Relaxed structures from a DFT study of Sn on Si's site at the 90° Shockley partial in Si (Fd-3m)

They can include metastable forms and reference structures, such as a clean host or a free molecule. Learned potentials proposed many of the starting structures, and made any amorphous part.

The defect in the dipole's cell (Si575Sn, charge -2, net moment 1.9 μB), relaxed in r2SCAN:
576
Lattice="18.8433 -18.9121 -0.0004 21.0148 18.9121 -0.0003 0 0 15.3992" pbc="T T T"
Si 16.454 -12.99 0.047
Si 23.084 -12.99 0.044
Si 18.67 -12.202 0.039
Si 25.257 -12.157 0.036
Si 11.926 -9.85 0.033
Si 14.163 -9.05 0
Si 9.706 -5.783 0.047
Si 30.716 5.798 0.046
Si 21.79 9.856 -0.001
Si 28.495 9.867 0.032
Si 15.171 12.164 0.034
Si 21.756 12.216 0.04
Si 17.343 13.002 0.043
Si 23.97 13.005 0.048
Si 21.009 -16.15 0.101
Si 16.553 -15.349 0.09
Si 7.477 -6.649 0.051
Si 9.699 -3.368 0.068
Si 31.795 -2.914 0.112
Si 5.069 -2.744 0.108
Si 35.356 2.758 0.105
Si 8.652 2.897 0.128
Si 30.724 3.38 0.066
Si 4.342 3.57 0.1
Si 32.945 6.664 0.051
Si 17.242 15.355 0.098
Si 23.871 15.364 0.092
Si 19.418 16.164 0.1
Si 37.944 -0.39 0.185
Si 2.485 0.406 0.189
Si 35.685 0.401 0.25
Si 4.741 -0.389 0.256
Si 31.388 -0.628 0.479
Si 9.097 0.619 0.53
Si 29.14 -0.671 1.292
Si 11.365 0.623 1.43
Si 15.746 -0.4 1.694
Si 22.374 -0.379 1.746
Si 24.623 0.415 1.688
Si 26.368 -5.916 1.844
Si 26.427 -3.575 1.802
Si 13.149 -3.476 1.824
Si 19.886 -3.543 1.826
Si 28.656 -2.918 1.762
Si 15.445 -2.743 1.82
Si 22.117 -2.732 1.816
Si 18.001 0.394 1.756
Si 18.294 2.741 1.817
Si 24.978 2.758 1.831
Si 11.784 2.906 1.784
Si 27.273 3.527 1.823
Si 14 3.59 1.803
Si 20.527 3.554 1.829
Si 14.061 5.929 1.843
Si 15.289 -9.841 1.929
Si 21.944 -9.842 1.917
Si 28.521 -9.797 1.865
Si 17.519 -9.057 1.917
Si 24.141 -9.033 1.906
Si 30.738 -6.79 1.862
Si 17.551 -6.695 1.874
Si 24.159 -6.688 1.866
Si 13.083 -5.854 1.879
Si 19.78 -5.901 1.866
Si 20.639 5.912 1.868
Si 27.333 5.897 1.87
Si 16.267 6.699 1.866
Si 22.869 6.708 1.879
Si 9.69 6.798 1.86
Si 16.286 9.043 1.907
Si 22.903 9.07 1.919
Si 11.907 9.806 1.866
Si 18.481 9.854 1.918
Si 25.133 9.858 1.931
Si 17.695 -16.14 2.023
Si 19.892 -15.348 2.017
Si 13.088 -13.017 1.982
Si 19.786 -12.993 1.97
Si 15.315 -12.211 1.966
Si 21.984 -12.196 1.962
Si 10.814 -9.019 1.959
Si 10.827 -6.617 1.96
Si 32.92 -5.989 1.966
Si 6.321 -5.88 1.982
Si 32.863 -3.66 2.036
Si 6.248 -3.508 2.02
Si 34.988 -2.756 2.034
Si 8.469 -2.645 2.029
Si 31.952 2.658 2.026
Si 5.441 2.771 2.036
Si 34.175 3.521 2.017
Si 7.571 3.662 2.04
Si 7.51 5.994 1.967
Si 29.598 6.642 1.958
Si 29.611 9.043 1.958
Si 18.442 12.209 1.962
Si 25.109 12.227 1.968
Si 20.64 13.006 1.971
Si 20.534 15.362 2.017
Si 22.732 16.156 2.024
Si 1.413 -0.396 2.106
Si 39.02 0.412 2.102
Si 34.615 -0.407 2.201
Si 5.809 0.424 2.205
Si 8.089 -0.308 2.389
Si 32.324 0.314 2.38
Si 12.381 -0.307 3.425
Sn 28.033 0.331 3.412
Si 25.573 -0.444 3.617
Si 14.672 0.401 3.594
Si 29.648 -3.736 3.735
Si 23.166 -3.551 3.746
Si 25.382 -2.777 3.725
Si 18.803 -2.75 3.749
Si 12.027 -2.648 3.741
Si 19.077 -0.4 3.688
Si 21.322 0.415 3.692
Si 15.008 2.744 3.72
Si 17.229 3.536 3.745
Si 10.78 3.755 3.735
Si 18.63 -9.846 3.847
Si 25.225 -9.82 3.837
Si 20.844 -9.054 3.837
Si 27.423 -9.044 3.792
Si 14.197 -6.664 3.809
Si 20.867 -6.699 3.797
Si 27.423 -6.722 3.774
Si 29.643 -6.043 3.773
Si 16.448 -5.901 3.795
Si 23.078 -5.9 3.787
Si 16.548 -3.541 3.751
Si 21.613 2.763 3.751
Si 28.43 2.844 3.767
Si 23.87 3.559 3.755
Si 17.333 5.892 3.786
Si 23.976 5.92 3.799
Si 10.784 6.061 3.773
Si 13.005 6.735 3.772
Si 19.546 6.701 3.798
Si 26.226 6.691 3.813
Si 13.006 9.056 3.793
Si 19.576 9.059 3.838
Si 15.203 9.83 3.837
Si 21.79 9.856 3.849
Si 16.553 -15.349 3.939
Si 16.453 -12.99 3.897
Si 23.084 -12.989 3.893
Si 18.668 -12.204 3.889
Si 25.257 -12.155 3.886
Si 11.935 -9.834 3.883
Si 14.17 -9.041 3.85
Si 7.477 -6.65 3.902
Si 9.706 -5.784 3.897
Si 9.698 -3.369 3.918
Si 30.762 3.438 3.922
Si 4.343 3.571 3.95
Si 30.736 5.836 3.899
Si 32.961 6.687 3.902
Si 26.257 9.068 3.852
Si 28.496 9.865 3.883
Si 15.171 12.164 3.887
Si 21.756 12.216 3.89
Si 17.342 13.003 3.894
Si 23.97 13.005 3.899
Si 17.241 15.356 3.95
Si 23.872 15.364 3.942
Si 21.009 -16.149 3.95
Si 31.783 -2.892 3.974
Si 5.069 -2.744 3.957
Si 37.95 -0.39 4.032
Si 2.485 0.406 4.038
Si 35.357 2.759 3.954
Si 8.652 2.898 3.977
Si 19.418 16.164 3.95
Si 4.74 -0.388 4.105
Si 35.696 0.405 4.095
Si 31.356 -0.617 4.393
Si 9.096 0.619 4.38
Si 11.365 0.623 5.28
Si 29.145 -0.67 5.434
Si 15.746 -0.401 5.543
Si 22.376 -0.379 5.625
Si 18.002 0.394 5.607
Si 24.622 0.416 5.58
Si 11.783 2.906 5.634
Si 28.521 -9.796 5.715
Si 30.736 -6.786 5.711
Si 17.552 -6.693 5.726
Si 24.156 -6.692 5.717
Si 13.082 -5.854 5.73
Si 19.782 -5.9 5.718
Si 26.363 -5.921 5.697
Si 26.422 -3.582 5.662
Si 13.148 -3.476 5.675
Si 19.887 -3.542 5.68
Si 28.649 -2.929 5.659
Si 15.444 -2.744 5.67
Si 22.119 -2.732 5.671
Si 18.296 2.741 5.666
Si 24.973 2.76 5.673
Si 27.265 3.532 5.704
Si 13.999 3.59 5.653
Si 20.527 3.554 5.68
Si 14.061 5.928 5.692
Si 20.639 5.912 5.718
Si 27.333 5.9 5.749
Si 16.267 6.699 5.715
Si 22.87 6.708 5.729
Si 9.69 6.799 5.71
Si 11.906 9.809 5.714
Si 13.093 -13.013 5.833
Si 19.786 -12.993 5.82
Si 15.318 -12.208 5.818
Si 21.983 -12.197 5.812
Si 15.291 -9.838 5.78
Si 21.943 -9.843 5.768
Si 17.521 -9.055 5.768
Si 10.814 -9.019 5.811
Si 24.139 -9.035 5.758
Si 10.827 -6.617 5.811
Si 32.918 -5.983 5.816
Si 6.321 -5.88 5.832
Si 7.51 5.994 5.817
Si 29.597 6.643 5.815
Si 16.286 9.043 5.757
Si 29.611 9.044 5.812
Si 22.903 9.07 5.769
Si 18.482 9.854 5.767
Si 25.133 9.858 5.782
Si 18.443 12.209 5.812
Si 25.109 12.227 5.818
Si 20.64 13.006 5.821
Si 17.694 -16.141 5.872
Si 19.892 -15.349 5.867
Si 32.857 -3.652 5.889
Si 6.248 -3.508 5.87
Si 34.986 -2.753 5.884
Si 8.469 -2.645 5.879
Si 31.965 2.669 5.881
Si 5.441 2.771 5.885
Si 34.184 3.527 5.87
Si 7.571 3.663 5.889
Si 20.535 15.362 5.867
Si 22.732 16.156 5.874
Si 1.414 -0.395 5.957
Si 34.642 -0.401 6.049
Si 39.021 0.412 5.953
Si 5.808 0.424 6.055
Si 8.088 -0.307 6.239
Si 32.368 0.331 6.235
Si 12.381 -0.307 7.274
Si 28.036 0.316 7.318
Si 14.673 0.401 7.444
Si 19.068 -0.402 7.544
Si 25.739 -0.388 7.458
Si 27.42 -9.05 7.643
Si 20.877 -6.688 7.647
Si 27.419 -6.73 7.626
Si 29.644 -6.071 7.636
Si 16.444 -5.905 7.646
Si 23.091 -5.882 7.638
Si 29.648 -3.772 7.604
Si 16.544 -3.544 7.601
Si 23.19 -3.525 7.598
Si 18.8 -2.752 7.601
Si 25.413 -2.733 7.578
Si 12.026 -2.648 7.591
Si 21.31 0.415 7.552
Si 15.008 2.743 7.569
Si 28.395 2.663 7.599
Si 21.613 2.764 7.602
Si 17.23 3.536 7.594
Si 23.872 3.557 7.606
Si 10.78 3.755 7.584
Si 17.334 5.892 7.635
Si 10.784 6.061 7.623
Si 13.005 6.736 7.621
Si 19.546 6.701 7.647
Si 13.005 9.057 7.641
Si 16.456 -12.988 7.748
Si 23.083 -12.99 7.744
Si 18.671 -12.201 7.739
Si 25.256 -12.157 7.736
Si 11.927 -9.849 7.734
Si 18.635 -9.842 7.698
Si 25.223 -9.824 7.687
Si 14.164 -9.05 7.7
Si 20.849 -9.046 7.688
Si 14.193 -6.671 7.659
Si 9.706 -5.782 7.748
Si 30.717 5.8 7.748
Si 23.975 5.92 7.65
Si 26.221 6.703 7.674
Si 19.577 9.059 7.687
Si 26.255 9.077 7.708
Si 15.203 9.832 7.686
Si 21.79 9.856 7.698
Si 28.495 9.867 7.736
Si 15.17 12.166 7.735
Si 21.756 12.215 7.739
Si 17.342 13.003 7.742
Si 23.971 13.005 7.748
Si 21.009 -16.15 7.8
Si 16.557 -15.347 7.791
Si 7.477 -6.648 7.753
Si 9.699 -3.368 7.768
Si 31.769 -2.885 7.82
Si 5.069 -2.744 7.807
Si 35.361 2.76 7.807
Si 8.652 2.898 7.827
Si 30.727 3.383 7.768
Si 4.342 3.57 7.8
Si 32.947 6.665 7.752
Si 17.241 15.355 7.797
Si 23.872 15.364 7.791
Si 19.419 16.164 7.8
Si 37.956 -0.389 7.886
Si 2.485 0.406 7.888
Si 4.741 -0.388 7.956
Si 35.704 0.406 7.952
Si 31.323 -0.602 8.203
Si 9.096 0.619 8.229
Si 11.364 0.623 9.128
Si 29.063 -0.602 9.164
Si 15.744 -0.4 9.395
Si 24.661 0.411 9.404
Si 26.366 -5.918 9.546
Si 26.427 -3.577 9.509
Si 13.148 -3.477 9.524
Si 19.89 -3.541 9.529
Si 28.644 -2.891 9.49
Si 15.443 -2.744 9.52
Si 22.123 -2.73 9.52
Si 22.401 -0.381 9.461
Si 17.998 0.394 9.46
Si 18.295 2.741 9.517
Si 24.974 2.756 9.524
Si 11.783 2.906 9.483
Si 27.271 3.489 9.531
Si 14 3.589 9.501
Si 20.527 3.555 9.53
Si 14.061 5.927 9.54
Si 15.289 -9.841 9.629
Si 21.944 -9.841 9.618
Si 28.521 -9.799 9.565
Si 17.52 -9.056 9.617
Si 24.14 -9.032 9.607
Si 30.741 -6.8 9.568
Si 17.552 -6.694 9.576
Si 24.159 -6.688 9.567
Si 13.081 -5.856 9.579
Si 19.783 -5.9 9.568
Si 20.638 5.913 9.569
Si 27.338 5.87 9.584
Si 16.267 6.698 9.564
Si 22.868 6.707 9.579
Si 9.69 6.797 9.56
Si 16.287 9.041 9.604
Si 22.902 9.07 9.619
Si 11.909 9.798 9.568
Si 18.482 9.854 9.616
Si 25.131 9.862 9.635
Si 17.697 -16.14 9.723
Si 19.894 -15.348 9.718
Si 13.088 -13.019 9.682
Si 19.787 -12.992 9.67
Si 15.315 -12.211 9.666
Si 21.984 -12.196 9.662
Si 10.812 -9.023 9.66
Si 10.826 -6.62 9.661
Si 32.917 -5.981 9.664
Si 6.32 -5.879 9.683
Si 32.855 -3.648 9.732
Si 6.248 -3.508 9.72
Si 34.986 -2.757 9.731
Si 8.469 -2.644 9.729
Si 31.955 2.654 9.726
Si 5.441 2.771 9.735
Si 34.176 3.52 9.717
Si 7.571 3.661 9.739
Si 7.51 5.993 9.667
Si 29.596 6.633 9.661
Si 29.61 9.037 9.66
Si 18.444 12.208 9.66
Si 25.108 12.23 9.67
Si 20.641 13.006 9.67
Si 20.536 15.362 9.716
Si 22.733 16.157 9.723
Si 1.416 -0.395 9.808
Si 39.025 0.413 9.805
Si 34.624 -0.408 9.89
Si 5.808 0.424 9.905
Si 8.089 -0.307 10.089
Si 32.34 0.313 10.065
Si 12.378 -0.307 11.124
Si 28.025 0.318 11.129
Si 25.733 -0.388 11.309
Si 14.667 0.402 11.293
Si 29.646 -3.746 11.438
Si 23.192 -3.524 11.448
Si 18.802 -2.75 11.449
Si 25.414 -2.732 11.426
Si 12.025 -2.648 11.441
Si 19.079 -0.401 11.388
Si 21.327 0.415 11.391
Si 15.007 2.744 11.419
Si 28.392 2.659 11.449
Si 17.229 3.537 11.444
Si 10.78 3.754 11.434
Si 18.634 -9.842 11.547
Si 25.224 -9.822 11.537
Si 14.163 -9.05 11.55
Si 20.848 -9.046 11.537
Si 27.422 -9.048 11.492
Si 14.193 -6.671 11.509
Si 20.877 -6.688 11.497
Si 27.422 -6.727 11.474
Si 29.642 -6.053 11.475
Si 16.445 -5.904 11.495
Si 23.09 -5.881 11.487
Si 16.546 -3.544 11.45
Si 21.614 2.763 11.451
Si 23.872 3.555 11.455
Si 17.332 5.893 11.485
Si 23.975 5.917 11.499
Si 10.785 6.059 11.473
Si 13.007 6.728 11.471
Si 19.545 6.702 11.497
Si 26.226 6.684 11.512
Si 13.009 9.046 11.491
Si 19.575 9.06 11.537
Si 15.205 9.828 11.533
Si 21.789 9.856 11.549
Si 16.554 -15.349 11.64
Si 16.454 -12.989 11.597
Si 23.084 -12.989 11.593
Si 18.67 -12.202 11.589
Si 25.257 -12.156 11.586
Si 11.926 -9.851 11.583
Si 7.477 -6.651 11.602
Si 9.705 -5.785 11.597
Si 9.697 -3.37 11.617
Si 30.723 3.377 11.615
Si 30.715 5.794 11.597
Si 32.945 6.663 11.601
Si 26.257 9.064 11.552
Si 28.495 9.863 11.583
Si 15.173 12.161 11.579
Si 21.755 12.216 11.59
Si 17.344 13.001 11.591
Si 23.969 13.009 11.598
Si 17.245 15.353 11.643
Si 23.871 15.366 11.642
Si 19.42 16.163 11.647
Si 21.01 -16.149 11.651
Si 31.775 -2.885 11.67
Si 5.069 -2.743 11.658
Si 37.95 -0.39 11.732
Si 2.485 0.406 11.74
Si 35.357 2.758 11.654
Si 8.652 2.897 11.677
Si 4.343 3.57 11.65
Si 4.741 -0.388 11.807
Si 35.696 0.403 11.792
Si 31.322 -0.604 12.049
Si 9.095 0.619 12.08
Si 29.054 -0.606 12.968
Si 11.364 0.623 12.98
Si 15.742 -0.401 13.24
Si 28.646 -2.892 13.337
Si 22.4 -0.379 13.311
Si 17.997 0.395 13.301
Si 24.658 0.413 13.258
Si 11.783 2.906 13.334
Si 28.522 -9.799 13.414
Si 30.743 -6.801 13.403
Si 17.552 -6.694 13.425
Si 24.159 -6.688 13.416
Si 13.08 -5.857 13.429
Si 19.783 -5.899 13.417
Si 26.366 -5.919 13.395
Si 26.429 -3.578 13.357
Si 13.147 -3.478 13.373
Si 19.89 -3.54 13.378
Si 15.442 -2.745 13.368
Si 22.123 -2.728 13.368
Si 18.295 2.742 13.366
Si 24.972 2.756 13.377
Si 27.27 3.49 13.381
Si 14 3.588 13.353
Si 20.527 3.555 13.379
Si 14.061 5.927 13.394
Si 20.638 5.913 13.417
Si 27.337 5.871 13.433
Si 16.267 6.699 13.415
Si 22.868 6.707 13.428
Si 9.69 6.797 13.409
Si 11.909 9.798 13.411
Si 13.088 -13.018 13.531
Si 19.786 -12.993 13.52
Si 15.315 -12.211 13.516
Si 21.984 -12.196 13.512
Si 15.29 -9.841 13.479
Si 21.944 -9.842 13.467
Si 17.52 -9.056 13.467
Si 10.812 -9.024 13.509
Si 24.14 -9.033 13.456
Si 10.826 -6.621 13.51
Si 32.922 -5.992 13.508
Si 6.321 -5.879 13.531
Si 7.51 5.993 13.517
Si 29.594 6.632 13.51
Si 16.286 9.043 13.455
Si 29.609 9.036 13.509
Si 22.903 9.069 13.468
Si 18.481 9.854 13.467
Si 25.131 9.862 13.477
Si 18.443 12.209 13.511
Si 25.108 12.23 13.516
Si 20.64 13.006 13.52
Si 17.694 -16.141 13.572
Si 19.892 -15.348 13.567
Si 32.867 -3.663 13.572
Si 6.248 -3.508 13.569
Si 34.992 -2.76 13.578
Si 8.469 -2.645 13.579
Si 31.956 2.658 13.575
Si 5.442 2.771 13.586
Si 34.177 3.522 13.567
Si 7.571 3.662 13.589
Si 20.534 15.362 13.566
Si 22.731 16.157 13.574
Si 1.411 -0.395 13.658
Si 34.631 -0.41 13.737
Si 39.016 0.411 13.655
Si 5.809 0.424 13.755
Si 8.089 -0.308 13.939
Si 32.354 0.317 13.898
Si 28.031 0.32 14.943
Si 12.381 -0.307 14.974
Si 14.672 0.401 15.143
Si 19.065 -0.402 15.232
Si 25.737 -0.389 15.159
Si 21.307 0.417 15.23
Si 27.422 -9.049 15.341
Si 20.877 -6.688 15.346
Si 27.423 -6.728 15.323
Si 29.65 -6.07 15.315
Si 16.443 -5.905 15.344
Si 23.091 -5.882 15.336
Si 29.662 -3.77 15.271
Si 16.543 -3.544 15.299
Si 23.189 -3.524 15.296
Si 18.799 -2.752 15.297
Si 25.412 -2.733 15.271
Si 12.026 -2.648 15.29
Si 15.008 2.743 15.27
Si 28.394 2.66 15.299
Si 21.614 2.764 15.301
Si 17.23 3.536 15.294
Si 23.874 3.556 15.309
Si 10.78 3.755 15.284
Si 17.333 5.893 15.335
Si 23.975 5.918 15.349
Si 10.785 6.061 15.323
Si 13.005 6.735 15.322
Si 19.546 6.701 15.347
Si 13.006 9.056 15.342
Si 18.634 -9.842 15.397
Si 25.224 -9.823 15.386
Si 20.849 -9.047 15.387
Si 14.193 -6.671 15.358
Si 26.221 6.703 15.352
Si 19.576 9.059 15.387
Si 26.255 9.077 15.396
Si 15.203 9.831 15.385
